Relaxed structures: amorphous SiO2/HfO2 with an oxide layer of 75% Sm and 25% Bi

Each slab has the added oxide between SiO2 below and HfO2 above. Learned potentials melted, quenched and relaxed it. DFT then relaxed only its middle, for up to 12 steps.

A slab (Bi2Hf24O108Si24Sm6), relaxed in r2SCAN:
164
Lattice="10.5 0 0 0 10.5 0 0 0 30" pbc="T T F"
O 7.79 6.24 5.497
O 4.939 6.402 5.549
O 10.41 6.859 5.487
O 6.233 4.165 5.722
O 9.533 4.225 5.828
O 2.525 7.428 5.872
O 0.733 9.463 5.859
O 2.498 0.951 6.037
O 10.414 1.648 6.144
O 7.831 2.153 6.119
Si 6.339 5.727 6.053
Si 9.263 5.832 6.08
Si 0.988 7.881 6.208
O 5.089 1.95 6.281
Si 1.001 0.464 6.485
Si 6.422 2.822 6.59
Si 9.294 2.764 6.553
Si 3.802 6.824 6.664
Si 3.625 1.691 6.949
O 2.949 3.075 7.436
O 4.55 7.909 7.629
O 3.467 5.588 7.698
O 6.349 5.993 7.659
O 9.305 6.053 7.704
O 0.857 7.606 7.81
O 1.061 4.887 8.047
O 0.977 0.293 8.091
O 7.126 8.416 8.134
O 3.947 0.714 8.182
O 9.174 3.035 8.177
O 6.599 3.22 8.177
Si 2.572 4.368 8.31
Si 0.24 6.236 8.44
Si 5.906 7.375 8.364
O 9.079 9.995 8.823
O 6.504 0.295 8.927
Si 7.905 3.385 9.154
Si 7.565 9.588 9.153
Si 0.05 10.427 9.343
Si 4.97 0.543 9.39
O 2.683 3.951 9.889
O 5.664 7.177 9.947
O 8.065 4.822 9.957
O 0.341 6.421 10.013
O 0.794 9.292 10.227
O 4.445 9.774 10.241
O 10.376 1.217 10.288
O 4.876 1.847 10.339
O 7.781 2.342 10.393
O 7.433 9.01 10.676
Si 6.441 7.826 11.222
Si 2.354 3.741 11.483
Si 8.157 5.29 11.546
Si 0.531 6.194 11.596
Si 1.159 9.134 11.797
Si 4.2 9.55 11.828
Si 0.086 1.456 11.871
O 1.205 2.647 11.905
O 7.313 6.632 11.856
Si 4.774 1.934 11.953
Si 7.725 2.506 12.013
O 1.801 5.221 11.957
O 9.683 5.46 12.04
O 2.737 8.945 12.08
O 3.739 3.191 12.211
O 0.581 7.68 12.277
O 5.36 8.482 12.256
O 7.61 4.062 12.429
O 0.606 0.017 12.506
O 4.2 0.519 12.535
O 9.133 1.835 12.541
O 6.293 1.944 12.546
O 8.691 6.107 14.933
Bi 10.409 7.113 15.319
Bi 5.374 5.781 15.5
O 9.197 8.81 15.692
O 5.601 7.822 15.813
O 7.351 2.457 15.931
O 10.314 2.56 15.872
Sm 8.939 0.707 16.247
Sm 8.781 4.18 16.254
O 3.659 6.044 16.658
Sm 5.426 1.884 16.912
Sm 1.732 2.006 16.903
O 3.659 3.322 16.915
O 6.854 5.532 16.962
O 0.015 5.761 16.963
Sm 7.606 7.991 16.974
O 3.647 0.229 17.085
O 0.364 0.156 17.204
Sm 3.803 8.331 17.198
O 6.993 10.313 17.166
Hf 3.562 4.817 18.415
O 1.561 3.726 18.593
O 8.833 1.234 18.723
O 5.573 3.695 18.67
O 8.827 4.035 18.69
O 8.588 6.602 18.71
O 2.18 8.993 18.817
O 5.194 8.983 18.83
O 8.803 9.188 18.841
O 2.056 6.221 18.914
O 5.101 6.256 18.939
O 5.369 1.105 19.019
O 1.863 1.154 19.039
Hf 0.148 5.37 18.964
Hf 6.957 5.318 19.129
Hf 0.049 0.042 19.174
Hf 7.159 0.045 19.232
Hf 3.586 0.07 19.312
Hf 8.858 2.742 20.327
Hf 1.819 2.711 20.417
Hf 5.35 2.663 20.43
O 0.048 6.785 20.414
Hf 1.922 7.747 20.423
Hf 8.788 7.869 20.398
O 3.567 4.034 20.468
Hf 5.197 7.728 20.493
O 0.017 1.575 20.588
O 7.174 1.588 20.619
O 7.021 6.757 20.631
O 3.6 1.562 20.737
O 0.099 4.116 20.77
O 7.084 4.1 20.809
O 0.117 9.28 20.795
O 7.101 9.309 20.831
O 3.627 9.338 20.904
O 3.551 6.806 20.98
O 1.841 2.981 22.502
O 5.338 2.98 22.502
O 8.839 2.981 22.503
O 1.837 8.231 22.503
O 5.34 8.231 22.505
O 8.839 8.231 22.505
O 1.841 0.256 22.698
O 5.342 0.255 22.697
O 8.839 0.255 22.702
O 1.843 5.506 22.695
O 5.339 5.505 22.698
O 8.84 5.504 22.701
Hf 0.091 4.392 22.986
Hf 3.59 4.391 22.986
Hf 7.089 4.392 22.986
Hf 0.09 9.641 22.989
Hf 3.59 9.643 22.987
Hf 7.09 9.642 22.991
Hf 1.841 1.728 24.085
Hf 5.341 1.726 24.085
Hf 8.84 1.727 24.087
Hf 1.842 6.976 24.085
Hf 5.34 6.976 24.087
Hf 8.841 6.976 24.087
O 0.091 0.579 24.512
O 3.591 0.58 24.511
O 7.089 0.579 24.516
O 0.091 3.018 24.456
O 3.59 3.02 24.458
O 7.086 3.019 24.457
O 0.093 5.827 24.511
O 3.591 5.829 24.514
O 7.088 5.83 24.511
O 0.09 8.266 24.46
O 3.586 8.27 24.457
O 7.089 8.269 24.462

A slab (Bi2Hf24O108Si24Sm6), relaxed in r2SCAN:
164
Lattice="10.5 0 0 0 10.5 0 0 0 29" pbc="T T F"
O 7.074 5.351 5.037
O 8.519 3.264 5.108
O 4.987 6.878 5.197
O 9.658 9.838 5.228
O 0.181 1.954 5.376
O 0.359 4.674 5.389
O 10.15 7.222 5.399
O 5.812 2.971 5.475
O 3.707 4.437 5.512
O 2.232 6.563 5.467
O 7.643 7.976 5.478
Si 7.146 3.866 5.705
Si 6.57 6.749 5.687
Si 9.993 3.36 5.799
Si 3.713 6.039 5.86
Si 9.18 8.419 5.904
Si 0.029 0.477 6.028
Si 0.732 6.16 5.968
O 3.584 1.677 6.12
Si 4.358 3.107 6.209
O 1.559 10.446 6.236
Si 2.772 0.63 7.078
O 7.267 3.893 7.33
O 6.54 6.491 7.276
O 9.819 3.483 7.411
O 9.779 0.637 7.472
O 3.912 6.239 7.464
O 9.44 8.628 7.523
O 0.684 6.24 7.598
O 3.672 9.899 7.68
O 4.418 3.445 7.779
O 2.139 1.494 8.307
Si 8.556 4.02 8.285
Si 5.299 6.483 8.287
Si 9.726 9.904 8.549
O 8.817 5.601 8.608
O 5.13 7.94 8.916
Si 10.395 5.92 8.971
Si 4.314 9.317 9.056
Si 4.664 3.819 9.336
O 0.661 10.096 9.343
O 5.34 5.305 9.389
Si 1.344 1.055 9.634
O 8.537 3.275 9.711
O 0.331 4.596 9.831
O 8.694 9.879 9.783
O 5.474 10.21 9.788
O 0.202 7.173 9.937
O 5.741 2.818 10.036
O 3.084 9.175 10.082
O 0.186 2.015 10.219
O 3.316 3.712 10.263
Si 9.95 3.414 10.537
O 2.511 1.208 10.727
Si 5.913 9.915 11.326
Si 8.855 9.679 11.407
Si 2.921 2.62 11.458
Si 0.522 7.387 11.518
Si 5.836 2.406 11.6
Si 3.028 9.089 11.71
O 7.302 9.075 11.72
O 6.404 0.881 11.82
O 2.083 7.726 11.861
O 9.917 8.541 11.91
O 9.624 3.716 12.097
O 4.662 9.221 12.096
O 4.331 2.296 12.183
O 9.226 0.49 12.252
O 0.261 6.064 12.373
O 1.839 2.941 12.565
O 6.707 3.255 12.619
O 5.261 6.655 12.7
O 2.28 10.072 12.696
Si 9.731 5.047 13.114
Sm 0.821 1.034 13.462
Bi 4.901 4.883 13.539
O 8.355 5.79 13.451
Sm 7.769 1.5 13.831
Sm 6.916 7.603 13.818
O 10.332 4.56 14.533
O 6.732 10.119 14.529
O 9.531 0.637 15.011
O 6.197 5.601 15.1
Bi 2.51 8.079 15.076
O 3.554 5.613 15.16
O 1.323 9.899 15.166
O 8.164 2.908 15.578
O 1.297 2.201 15.672
O 8.235 7.575 15.689
O 5.094 8.042 15.685
O 4.029 0.644 15.798
O 0.831 7.071 15.763
Sm 1.574 4.764 15.947
Sm 8.341 5.27 15.965
Hf 5.544 9.928 16.03
Sm 9.882 8.907 16.249
Hf 9.732 2.071 16.49
Hf 2.203 0.596 16.56
Hf 4.973 6.251 16.666
O 10.335 3.883 17.235
O 2.673 9.007 17.197
O 0.188 0.455 17.481
O 6.431 5.151 17.603
O 3.138 5.974 17.59
O 6.521 9.985 17.714
O 9.411 5.89 18.285
O 8.852 2.05 18.412
O 2.822 0.723 18.519
O 5.413 7.375 18.517
O 9.715 8.849 18.55
O 2.683 3.591 18.798
Hf 9.693 3.869 19.154
Hf 2.595 9.124 19.188
Hf 9.725 0.399 19.352
Hf 2.667 5.529 19.434
Hf 6.368 9.018 19.395
Hf 6.415 5.801 19.479
O 1.557 7.401 19.475
Hf 9.789 7.19 19.62
O 0.423 2.22 19.78
O 7.689 7.425 19.824
Hf 2.323 2.042 19.858
O 4.434 9.504 20.014
O 7.977 4.557 20.053
O 0.774 4.887 20.067
O 4.55 5.085 20.075
O 1.055 10.114 20.09
O 7.971 10.133 20.086
O 2.701 0.877 21.685
O 6.206 0.874 21.685
O 9.704 0.877 21.688
O 2.701 6.128 21.687
O 6.206 6.125 21.682
O 9.707 6.126 21.682
O 2.704 3.599 21.882
O 6.204 3.597 21.875
O 9.705 3.597 21.884
O 2.703 8.85 21.884
O 6.205 8.846 21.878
O 9.703 8.849 21.879
Hf 0.955 4.714 22.171
Hf 4.454 4.713 22.166
Hf 7.955 4.712 22.165
Hf 0.952 9.964 22.171
Hf 4.455 9.962 22.168
Hf 7.954 9.964 22.169
Hf 2.704 2.126 23.271
Hf 6.204 2.127 23.268
Hf 9.703 2.126 23.275
Hf 2.703 7.376 23.272
Hf 6.205 7.375 23.268
Hf 9.703 7.375 23.268
O 0.954 0.832 23.646
O 4.453 0.83 23.64
O 7.954 0.831 23.645
O 0.952 6.081 23.645
O 4.456 6.079 23.641
O 7.955 6.081 23.638
O 0.955 3.274 23.698
O 4.455 3.272 23.693
O 7.95 3.274 23.695
O 0.951 8.524 23.696
O 4.455 8.521 23.695
O 7.953 8.523 23.695

A slab (Bi2Hf24O108Si24Sm6), relaxed in r2SCAN:
164
Lattice="10.5 0 0 0 10.5 0 0 0 29" pbc="T T F"
O 1.726 0.815 5.112
O 8.563 4.352 5.166
O 8.873 7.211 5.245
O 9.904 9.843 5.233
O 4.494 1.259 5.311
O 7.326 1.817 5.436
O 9.898 2.016 5.47
O 2.766 3.223 5.493
O 5.592 3.574 5.717
Si 0.227 0.651 5.774
Si 2.967 1.622 5.804
Si 8.208 5.837 5.822
O 6.58 5.995 5.774
Si 8.563 2.838 5.851
Si 5.797 2.002 5.979
O 1.761 5.754 5.998
Si 9.53 8.482 6.061
Si 2.728 4.519 6.447
Si 5.654 4.928 6.583
O 0.451 7.987 6.615
O 4.114 5.325 6.708
Si 1.43 6.865 7.149
O 8.553 8.902 7.274
O 0.432 0.506 7.39
O 2.876 1.287 7.399
O 8.64 5.703 7.393
O 5.712 1.647 7.55
O 8.455 3.114 7.465
O 2.737 7.598 7.779
O 2.188 3.916 7.862
O 6.353 4.644 8.029
Si 7.969 4.474 8.239
Si 1.719 0.686 8.374
O 0.811 6.047 8.401
O 6.681 10.021 8.692
Si 8.082 9.222 8.772
Si 5.891 0.888 8.944
O 2.026 9.765 9.066
Si 2.73 8.299 9.223
Si 2.452 3.363 9.366
O 1.667 1.916 9.48
O 7.69 7.819 9.514
O 4.29 8.333 9.585
O 4.615 0.358 9.786
O 4.022 3.263 9.832
O 8.229 4.631 9.817
O 9.029 10.036 9.82
O 6.45 2.077 9.909
Si 1.117 5.972 10.001
O 1.799 4.523 10.306
O 1.979 7.316 10.287
Si 4.612 9.477 10.689
Si 5.299 2.856 10.765
O 10.384 6.043 11.066
Si 7.268 8 11.065
Si 7.506 4.937 11.229
O 6.053 9.028 11.3
O 6.133 4.12 11.401
Si 9.258 10.008 11.483
O 7.043 6.477 11.644
O 3.434 9.512 11.726
O 0.297 9.948 11.806
O 8.479 8.603 11.943
O 4.8 1.946 11.985
O 8.471 0.683 12.297
O 8.644 4.645 12.383
Si 10.072 5.519 12.573
Sm 1.963 10.097 13.153
O 0.773 4.873 13.399
Si 4.724 1.867 13.602
O 9.641 6.726 13.615
Bi 8.764 2.067 13.857
O 5.213 8.118 13.915
O 4.041 0.467 14.047
O 0.403 1.543 14.146
O 3.866 3.132 14.126
O 6.181 2.048 14.33
Sm 7.311 6.739 14.292
O 2.695 6.744 14.682
Si 4.237 7.177 14.896
O 0.948 8.807 14.867
Sm 1.794 3.35 15.027
Hf 0.634 6.762 15.024
O 5.248 5.925 15.054
Bi 5.677 9.76 15.328
O 7.71 4.866 15.566
O 7.465 8.453 15.675
O 8.573 1.137 15.823
Sm 5.517 3.812 15.752
Sm 0.255 0.114 15.97
O 0.279 4.957 16.015
O 2.167 1.378 16.247
O 4.278 8.251 16.184
O 3.367 4.182 16.499
O 9.678 7.175 16.544
Hf 9.039 5.109 17.034
O 6.43 2.682 17.621
Hf 8.27 8.355 17.613
O 9.138 3.143 17.738
O 9.364 10.126 17.747
Hf 8.094 1.377 17.826
O 6.836 10.001 17.791
O 7.448 6.499 17.927
O 1.375 3.128 18.047
O 1.914 6.446 18.026
Sm 2.977 8.458 18.046
O 1.408 10.111 17.96
Hf 2.599 1.369 18.196
Hf 2.88 4.621 18.312
O 4.106 0.039 18.48
O 4.784 5.162 18.755
O 3.818 2.807 19.044
O 9.758 5.144 19.049
O 4.748 8.043 19.25
O 9.722 8.137 19.194
Hf 5.727 3.174 19.439
Hf 10.489 3.183 19.43
O 9.464 1.359 19.494
Hf 6.127 6.526 19.455
Hf 0.532 6.629 19.533
Hf 5.732 9.889 19.462
Hf 0.106 10.056 19.494
O 6.664 1.315 19.868
O 7.111 8.356 19.945
O 1.512 1.246 19.953
O 6.944 4.71 20.037
O 1.613 4.782 20.037
O 1.637 8.383 20.008
O 0.439 3.05 21.611
O 5.689 3.05 21.617
O 0.437 6.551 21.612
O 5.686 6.553 21.617
O 0.436 10.05 21.612
O 5.685 10.051 21.618
O 2.968 3.051 21.81
O 8.216 3.052 21.814
O 2.965 6.551 21.811
O 8.214 6.554 21.815
O 2.964 10.051 21.811
O 8.213 10.052 21.815
Hf 1.853 1.301 22.095
Hf 7.103 1.302 22.103
Hf 1.855 4.799 22.096
Hf 7.104 4.802 22.101
Hf 1.852 8.301 22.096
Hf 7.101 8.302 22.104
Hf 4.439 3.05 23.201
Hf 9.691 3.051 23.199
Hf 4.437 6.55 23.201
Hf 9.69 6.551 23.198
Hf 4.436 10.05 23.202
Hf 9.69 10.051 23.199
O 0.485 1.302 23.567
O 3.292 1.302 23.624
O 5.734 1.3 23.574
O 8.544 1.302 23.627
O 0.485 4.799 23.566
O 3.293 4.801 23.625
O 5.734 4.8 23.571
O 8.546 4.804 23.626
O 0.485 8.302 23.569
O 3.292 8.301 23.623
O 5.733 8.301 23.576
O 8.545 8.303 23.628

A slab (Bi2Hf24O108Si24Sm6), relaxed in r2SCAN:
164
Lattice="10.5 0 0 0 10.5 0 0 0 29" pbc="T T F"
O 9.453 1.031 5.223
O 2.692 1.472 5.235
O 0.976 9.902 5.215
O 9.105 8.671 5.422
O 3.424 9.337 5.408
O 3.265 4.152 5.458
O 4.354 6.725 5.481
O 8.498 3.562 5.604
Si 9.963 10.041 5.734
Si 2.359 10.477 5.83
O 0.69 3.065 5.853
O 5.934 4.643 5.893
O 8.193 6.123 5.948
Si 9.647 2.476 6.018
Si 2.338 2.895 5.985
Si 4.397 5.188 6.096
Si 4.208 8.184 6.228
Si 7.524 4.675 6.333
O 5.645 8.907 6.506
Si 8.807 7.499 6.555
O 10.143 7.243 7.418
O 9.979 10.101 7.356
O 2.252 0.192 7.462
O 2.799 2.696 7.542
O 9.347 2.107 7.581
O 3.351 7.867 7.581
O 7.481 0.161 7.708
O 3.961 5.355 7.664
O 7.769 8.031 7.662
Si 6.704 9.219 7.691
O 7.533 4.379 7.919
Si 9.003 0.622 8.138
Si 2.952 1.328 8.407
Si 3.072 6.487 8.416
O 1.5 6.109 8.55
O 4.458 0.77 8.67
O 9.798 5.071 8.811
Si 10.488 6.498 8.768
O 5.949 9.184 9.123
Si 8.375 4.546 9.313
O 9.06 0.411 9.718
O 2.256 1.451 9.849
Si 5.038 10.295 9.844
O 3.51 6.887 9.924
O 10.077 7.398 10.035
O 8.828 3.262 10.236
O 7.715 5.66 10.262
O 5.719 0.833 10.841
O 1.647 8.683 10.802
O 1.064 3.502 10.898
O 4.114 9.37 10.85
O 3.691 3.369 11.002
Si 3.134 8.066 10.96
Si 2.333 2.477 11.114
Si 9.155 0.381 11.321
Si 10.039 3.109 11.337
O 5.457 5.205 11.283
Si 0.19 8.179 11.307
Si 6.842 6.007 11.595
O 10.209 1.528 11.73
O 9.702 9.413 11.763
O 6.778 7.597 11.921
Si 4.772 3.962 12.057
O 7.841 0.783 12.16
Si 6.284 1.249 12.293
O 3.34 7.444 12.443
O 2.409 1.716 12.517
O 5.962 2.852 12.476
O 9.705 3.963 12.628
O 0.274 7.239 12.605
O 7.451 5.453 12.989
Bi 2.068 5.754 13.236
Sm 5.267 8.614 13.294
O 5.645 0.431 13.507
O 4.173 4.49 13.456
Sm 8.733 7.238 13.857
Si 9.752 3.864 14.279
Bi 1.62 1.195 14.38
O 0.603 3 14.646
O 10.158 5.423 14.649
O 8.351 3.338 14.838
Sm 6.408 4.455 14.794
O 6.979 8.806 14.948
O 3.714 9.322 14.926
O 2.162 6.653 15.048
O 5.122 6.882 14.971
O 3.333 1.888 15.384
O 7.721 6.09 15.624
O 9.552 8.28 15.773
Sm 5.286 0.365 15.869
Hf 3.576 7.714 16.049
Hf 6.575 7.449 16.332
Sm 0.322 6.418 16.606
O 5.1 4.073 16.781
O 10.329 0.591 17.045
O 7.339 0.513 17.121
Hf 3.35 3.029 17.055
O 5.075 8.987 17.085
Hf 8.979 9.718 17.071
O 2.099 4.635 17.187
O 2.071 7.813 17.398
O 4.89 6.672 17.636
O 4.787 1.524 17.787
O 2.021 1.794 18.147
O 7.353 4.986 18.235
O 7.385 8.218 18.16
O 10.284 4.962 18.305
O 10.16 8.329 18.388
Hf 5.431 4.833 18.675
Hf 0.078 1.333 18.882
Hf 7.14 1.279 19.015
O 8.817 2.471 19.031
Hf 5.26 8.334 19.005
O 3.627 3.859 19.116
Hf 1.699 4.639 19.178
Hf 1.624 8.392 19.217
O 8.817 10.387 19.216
O 3.486 9.194 19.288
Hf 8.742 4.562 19.459
Sm 3.593 0.977 19.567
Hf 8.64 8.242 19.728
O 6.169 2.986 19.792
O 5.997 10.151 19.827
O 0.695 3.081 19.937
O 1.366 6.527 19.861
O 5.738 6.57 19.929
O 0.979 10.24 19.861
O 8.994 6.447 20.156
O 2.193 1.307 21.503
O 7.444 1.306 21.505
O 2.193 4.801 21.502
O 7.442 4.803 21.506
O 2.191 8.306 21.499
O 7.441 8.304 21.504
O 4.915 1.302 21.693
O 10.165 1.31 21.7
O 4.914 4.799 21.698
O 10.163 4.805 21.697
O 4.913 8.3 21.696
O 10.163 8.306 21.699
Hf 0.782 3.057 21.988
Hf 6.033 3.051 21.986
Hf 0.777 6.555 21.983
Hf 6.029 6.551 21.987
Hf 0.779 10.057 21.985
Hf 6.03 10.052 21.986
Hf 3.447 1.301 23.087
Hf 8.696 1.306 23.09
Hf 3.444 4.798 23.087
Hf 8.695 4.803 23.09
Hf 3.442 8.3 23.084
Hf 8.692 8.304 23.089
O 4.594 3.047 23.512
O 2.152 3.055 23.463
O 7.401 3.054 23.463
O 9.844 3.057 23.516
O 4.589 6.549 23.511
O 2.148 6.556 23.454
O 7.397 6.557 23.462
O 9.84 6.553 23.512
O 2.149 10.052 23.459
O 4.591 10.051 23.508
O 7.398 10.055 23.461
O 9.84 10.056 23.511

A slab (Bi2Hf24O108Si24Sm6), relaxed in r2SCAN:
164
Lattice="10.5 0 0 0 10.5 0 0 0 29" pbc="T T F"
O 9.097 1.572 5.069
O 8.231 4.339 5.157
O 7.171 6.848 5.159
O 8.261 9.441 5.214
O 0.413 10.182 5.458
Si 9.341 0.075 5.72
O 5.529 4.785 5.829
Si 7.1 5.345 5.839
Si 7.196 8.347 5.847
O 3.192 10.084 5.81
Si 8.939 3.014 5.861
O 5.653 8.899 5.864
O 5.599 0.946 6.043
O 2.897 3.779 6.282
O 10.487 3.394 6.372
Si 4.717 10.113 6.43
Si 1.708 10.411 6.442
O 1.726 1.472 6.88
O 7.702 2.66 6.884
Si 1.526 3.075 6.946
Si 4.393 4.19 6.888
Si 6.295 1.896 7.181
O 9.164 0.213 7.338
O 7.541 5.536 7.399
O 7.702 8.119 7.376
O 5.116 2.912 7.583
O 1.435 9.415 7.698
O 4.487 10.1 8.039
O 4.138 5.215 8.12
Si 7.386 6.855 8.343
O 6.744 0.899 8.373
O 1.603 3.578 8.479
Si 8.28 0.438 8.658
O 5.848 6.997 8.842
Si 1.486 8.782 9.148
O 9.134 1.608 9.328
O 1.758 7.192 9.282
Si 4.94 5.777 9.428
O 8.494 7.085 9.527
O 0.017 9.03 9.713
O 8.071 9.69 9.653
Si 4.143 10.167 9.659
O 2.66 9.544 9.945
Si 1.101 3.619 10.003
Si 9.052 8.504 10.144
O 4.002 1.201 10.214
O 5.896 4.703 10.183
O 10.053 3.67 10.436
O 3.907 6.373 10.508
O 1.574 2.187 10.595
O 1.754 4.923 10.631
Si 2.296 6.418 10.609
Si 9.14 2.366 10.735
O 5.119 9.419 10.719
O 7.669 2.961 11.049
Si 2.973 1.854 11.288
Si 6.837 4.302 11.467
O 9.217 8.457 11.734
O 3.574 3.282 11.782
O 9.42 1.296 11.906
O 1.775 7.14 11.971
O 7.618 5.537 12.064
Si 5.276 9.175 12.35
O 2.606 0.97 12.611
O 5.975 3.542 12.651
O 6.821 9.093 12.771
O 4.424 7.962 12.946
Bi 10.408 10.012 12.878
O 4.886 0.111 13.132
Si 4.428 3.645 13.094
Sm 7.347 1.124 13.251
O 0.451 5.245 13.328
Si 1.141 6.684 13.405
Sm 8.13 7.23 13.354
Si 3.629 0.854 13.903
O 10.489 7.777 13.919
O 4.163 4.949 13.963
O 4.197 2.398 14.148
O 8.88 10.135 14.179
O 8.657 2.781 14.265
Hf 10.145 3.929 14.668
O 2.136 6.864 14.687
Hf 4.261 6.995 14.734
O 1.08 2.642 15
O 6.461 7.001 14.97
O 6.551 0.998 15.242
O 3.023 0.328 15.254
O 9.115 5.924 15.372
O 4.299 8.63 15.817
Hf 0.198 7.504 16.079
Sm 6.453 9.389 16.066
Sm 4.41 3.755 16.17
O 6.71 4.12 16.227
Sm 8.068 2.068 16.528
Hf 7.403 5.897 16.482
O 4.247 5.951 16.507
O 9.954 3.715 16.683
O 9.016 8.198 16.917
O 1.083 9.031 16.874
Hf 1.139 2.236 17.003
O 10.051 0.991 17.231
Hf 3.231 9.844 17.175
O 2.548 3.638 17.311
O 7.689 10.486 17.518
O 0.689 6.294 17.603
O 6.345 7.258 17.682
O 5.084 10.47 17.744
O 2.387 0.967 17.933
Hf 9.671 9.774 18.105
O 4.916 4.221 18.364
O 8.121 5.073 18.433
Hf 4.497 6.442 18.447
Hf 10.135 4.72 18.474
O 3.21 8.112 18.452
O 7.591 2.311 18.765
O 0.627 3.107 19.029
Hf 6.553 0.405 19.239
Hf 6.552 3.872 19.44
Hf 1.529 7.301 19.39
Sm 2.948 3.429 19.531
O 2.914 5.729 19.51
Bi 7.537 7.707 19.592
O 0.362 8.931 19.633
O 8.356 9.771 19.679
O 5.836 9.085 19.934
O 5.365 2.198 19.985
O 0.133 5.882 20.015
O 5.801 5.858 19.982
O 1.582 0.472 21.581
O 6.834 0.48 21.588
O 1.584 3.976 21.582
O 6.834 3.97 21.588
O 1.584 7.474 21.586
O 6.833 7.474 21.587
O 4.306 0.475 21.777
O 9.555 0.474 21.777
O 4.306 3.973 21.781
O 9.556 3.975 21.779
O 4.307 7.473 21.781
O 9.555 7.475 21.78
Hf 0.171 2.225 22.063
Hf 5.424 2.224 22.073
Hf 0.172 5.725 22.069
Hf 5.421 5.723 22.071
Hf 0.171 9.224 22.067
Hf 5.421 9.226 22.068
Hf 2.834 0.472 23.166
Hf 8.087 0.474 23.171
Hf 2.834 3.972 23.169
Hf 8.087 3.973 23.172
Hf 2.835 7.473 23.17
Hf 8.086 7.474 23.171
O 1.54 2.225 23.536
O 1.54 5.724 23.544
O 6.792 5.725 23.544
O 1.541 9.228 23.541
O 6.791 9.228 23.541
O 3.982 2.222 23.595
O 6.792 2.227 23.551
O 9.235 2.223 23.592
O 3.982 5.722 23.595
O 9.233 5.724 23.595
O 3.982 9.223 23.592
O 9.233 9.224 23.595

A slab (Bi2Hf24O108Si24Sm6), relaxed in r2SCAN:
164
Lattice="10.5 0 0 0 10.5 0 0 0 30" pbc="T T F"
O 8.393 4.509 5.496
O 8.244 7.063 5.486
O 7.973 9.884 5.57
O 0.347 5.81 5.707
O 7.394 2.097 5.838
O 5.726 4.216 5.971
O 3.001 4.612 6
Si 9.213 5.822 6.022
O 9.852 1.128 6.174
Si 8.248 0.815 6.346
Si 7.237 3.66 6.274
Si 8.273 8.459 6.327
O 0.649 3.451 6.418
Si 1.443 4.853 6.51
O 4.195 2.248 6.607
Si 4.308 3.884 6.694
O 9.821 8.393 6.764
Si 0.405 1.994 7.054
O 1.873 1.411 7.305
O 9.158 5.789 7.649
O 1.326 9.439 7.574
Si 3.43 1.327 7.695
O 7.431 8.527 7.743
O 3.8 10.243 7.799
O 7.784 0.582 7.9
O 7.485 3.846 7.887
O 1.698 5.361 8.041
Si 0.031 8.687 8.167
O 4.382 4.26 8.298
O 10.147 2.132 8.45
O 3.086 7.684 8.361
Si 2.68 9.255 8.422
Si 8.338 4.94 8.745
Si 7.905 9.722 8.781
Si 1.965 6.646 8.98
O 0.535 7.417 9.037
O 9.495 9.501 9.111
O 3.798 1.893 9.167
Si 4.254 3.37 9.622
O 9.303 4.123 9.743
O 7.585 5.958 9.753
Si 9.848 2.628 9.999
O 2.301 9.542 9.972
O 7.089 10.052 10.125
O 5.566 3.568 10.541
O 2.986 3.845 10.484
O 2.195 6.283 10.516
O 8.589 1.732 10.594
Si 7.632 0.637 11.216
O 0.399 2.779 11.23
Si 7.925 6.17 11.344
Si 2.907 5.18 11.428
Si 2.427 9.718 11.569
O 4.424 5.69 11.677
O 7.572 7.721 11.658
O 3.922 10.41 11.689
Si 5.508 4.494 11.918
O 9.381 5.923 11.891
O 6.307 1.166 12.03
O 1.328 0.231 12.153
O 6.946 5.165 12.184
O 8.39 10.21 12.36
O 2.366 8.377 12.465
Bi 2.215 2.134 12.588
Si 5.174 0.11 12.661
O 2.164 4.604 12.716
Si 7.515 8.837 12.783
O 5.953 9.229 12.915
Sm 10.47 4.48 13.034
O 5.034 3.611 13.145
O 0.817 6.624 13.783
Si 1.705 7.976 13.904
O 4.673 0.801 14.018
O 8.7 2.868 13.962
O 8.139 8.497 14.214
O 1.015 2.258 14.307
Sm 6.404 2.516 14.429
Sm 9.62 0.442 14.568
O 0.633 9.052 14.575
O 2.82 7.855 15.08
O 7.283 0.404 15.232
Sm 9.701 7.156 15.251
O 9.977 4.729 15.387
Si 8.968 3.461 15.486
O 7.517 3.998 15.997
Hf 4.601 0.383 16.052
O 5.292 9.044 16.122
Hf 7.219 9.05 16.148
O 9.596 2.155 16.23
O 4.978 2.384 16.183
O 2.696 0.499 16.314
Bi 2.983 5.779 16.331
O 7.594 6.962 16.347
O 9.438 9.544 16.514
Sm 1.263 2.466 16.792
O 0.785 6.823 16.823
Sm 1.855 8.952 16.942
O 4.833 4.792 17.227
Hf 6.711 5.457 17.413
O 3.331 7.309 17.671
O 1.849 4.64 17.916
O 0.758 0.602 18.029
O 5.392 0.693 17.978
Hf 4.993 2.738 18.184
O 7.374 9.323 18.174
Hf 10.457 5.811 18.346
O 10.079 3.714 18.389
Hf 9.42 9.989 18.533
O 6.753 3.679 18.551
O 9.652 7.808 18.639
O 6.003 6.952 18.685
O 3.021 2.464 18.803
O 8.397 5.579 18.818
O 8.31 1.267 19.082
O 2.959 9.367 19.154
Hf 8.491 3.256 19.405
Hf 4.169 7.595 19.458
Hf 7.808 7.55 19.593
Hf 6.487 0.191 19.661
Hf 1.964 0.575 19.662
O 3.72 5.643 19.908
Hf 2.33 4.146 19.954
O 0.395 9.812 20.024
O 5.469 1.987 20.094
O 0.878 5.72 20.118
O 8.29 9.409 20.347
O 5.463 9.051 20.405
O 1.106 2.205 20.518
O 6.928 6.576 21.188
O 8.816 3.464 21.421
O 9.313 7.379 21.364
O 3.648 3.925 21.713
O 6.279 0.544 21.822
O 6.176 3.991 21.832
O 3.715 7.396 21.837
Hf 10.073 9.456 21.787
O 3.665 0.546 21.873
O 8.986 0.648 21.851
Hf 0.224 6.015 22.038
O 0.894 4.018 22.056
Hf 5.155 2.272 22.209
Hf 5.261 5.806 22.239
Hf 10.323 2.216 22.316
O 0.966 0.359 22.38
O 0.987 7.963 22.586
Hf 5.062 9.485 22.551
Hf 7.836 7.227 22.91
O 5.861 7.754 23.04
Hf 7.748 3.919 23.234
O 9.14 5.652 23.246
O 8.575 9.127 23.349
Hf 7.615 0.606 23.387
Hf 2.441 4.021 23.358
Hf 2.541 0.742 23.519
Hf 2.681 7.368 23.495
O 3.788 2.342 23.749
O 6.509 2.358 23.717
O 6.71 5.593 23.736
O 3.866 5.634 23.758
O 1.412 5.777 23.8
O 8.984 2.275 23.868
O 1.31 2.351 23.921
O 3.242 9.323 23.944
O 5.999 10.162 24.126
